Relaxed surfaces of Mo2C (Pbcn)

Miller indices refer to the conventional cell with roughly a = 4.7 Å, b = 6.1 Å, c = 5.2 Å. A slab's termination, or an adsorbate's site, needn't be the most stable one. Unless it was free, the lattice is the bulk crystal's, which may come from another functional.

A (100) slab (8 C and 16 Mo atoms), relaxed in RPBE:
24
Lattice="5.2449 0 0 0 6.0868 0 0 0 24.1052" pbc="T T F"
C 3.88 0.719 7.572
Mo 4.793 2.231 8.539
Mo 2.207 0.585 8.63
Mo 2.096 3.905 8.588
Mo 4.888 5.361 8.574
C 1.35 2.276 9.599
C 3.922 3.81 9.624
Mo 0.407 0.763 10.843
Mo 3.073 2.282 10.841
Mo 3.048 5.344 10.842
Mo 0.422 3.781 10.888
C 1.306 5.329 12.044
C 3.939 0.758 12.061
Mo 4.823 2.306 13.217
Mo 2.197 0.743 13.263
Mo 2.172 3.805 13.264
Mo 4.838 5.324 13.263
C 1.323 2.277 14.481
C 3.895 3.81 14.506
Mo 0.357 0.726 15.531
Mo 3.149 2.182 15.517
Mo 3.038 5.502 15.475
Mo 0.452 3.855 15.566
C 1.365 5.368 16.533

A (100) slab with H added as an adsorbate (8 C, 1 H and 16 Mo atoms), relaxed in RPBE with the first 17 atoms held:
25
Lattice="5.2449 0 0 0 6.0868 0 0 0 24.1052" pbc="T T F"
C 3.88 0.719 6.322
Mo 4.793 2.231 7.289
Mo 2.096 3.905 7.338
Mo 4.888 5.361 7.324
Mo 2.207 0.585 7.38
C 1.35 2.276 8.349
C 3.922 3.81 8.374
Mo 0.407 0.763 9.593
Mo 3.073 2.282 9.591
Mo 0.422 3.781 9.638
Mo 3.048 5.344 9.592
C 3.939 0.758 10.811
C 1.306 5.329 10.794
Mo 2.197 0.743 12.013
Mo 4.823 2.306 11.967
Mo 2.172 3.805 12.014
Mo 4.838 5.324 12.013
C 1.304 2.278 13.242
C 3.906 3.813 13.238
Mo 3.054 5.482 14.218
Mo 0.346 0.721 14.319
Mo 3.133 2.215 14.258
Mo 0.449 3.866 14.36
H 4.871 2.305 15.308
C 1.359 5.386 15.286

A (100) slab with H added as an adsorbate (8 C, 1 H and 16 Mo atoms), relaxed in RPBE with the first 17 atoms held:
25
Lattice="5.2449 0 0 0 6.0868 0 0 0 24.1052" pbc="T T F"
C 3.88 0.719 6.322
Mo 4.793 2.231 7.289
Mo 2.096 3.905 7.338
Mo 4.888 5.361 7.324
Mo 2.207 0.585 7.38
C 1.35 2.276 8.349
C 3.922 3.81 8.374
Mo 0.407 0.763 9.593
Mo 3.073 2.282 9.591
Mo 0.422 3.781 9.638
Mo 3.048 5.344 9.592
C 3.939 0.758 10.811
C 1.306 5.329 10.794
Mo 2.197 0.743 12.013
Mo 4.823 2.306 11.967
Mo 2.172 3.805 12.014
Mo 4.838 5.324 12.013
C 1.304 2.274 13.222
C 3.902 3.814 13.252
Mo 3.047 5.486 14.239
Mo 0.363 0.733 14.325
Mo 3.109 2.207 14.267
Mo 0.461 3.857 14.324
C 1.345 5.375 15.295
H 3.941 0.811 15.361

A (100) slab with H added as an adsorbate (8 C, 1 H and 16 Mo atoms), relaxed in RPBE with the first 17 atoms held:
25
Lattice="5.2449 0 0 0 6.0868 0 0 0 24.1052" pbc="T T F"
C 3.88 0.719 6.322
Mo 4.793 2.231 7.289
Mo 2.096 3.905 7.338
Mo 4.888 5.361 7.324
Mo 2.207 0.585 7.38
C 1.35 2.276 8.349
C 3.922 3.81 8.374
Mo 0.407 0.763 9.593
Mo 3.073 2.282 9.591
Mo 0.422 3.781 9.638
Mo 3.048 5.344 9.592
C 3.939 0.758 10.811
C 1.306 5.329 10.794
Mo 2.197 0.743 12.013
Mo 4.823 2.306 11.967
Mo 2.172 3.805 12.014
Mo 4.838 5.324 12.013
C 1.324 2.267 13.241
C 3.893 3.825 13.261
Mo 3.005 5.497 14.243
Mo 0.328 0.73 14.265
Mo 3.182 2.153 14.252
Mo 0.433 3.816 14.326
C 1.355 5.326 15.469
H 1.269 5.327 16.573
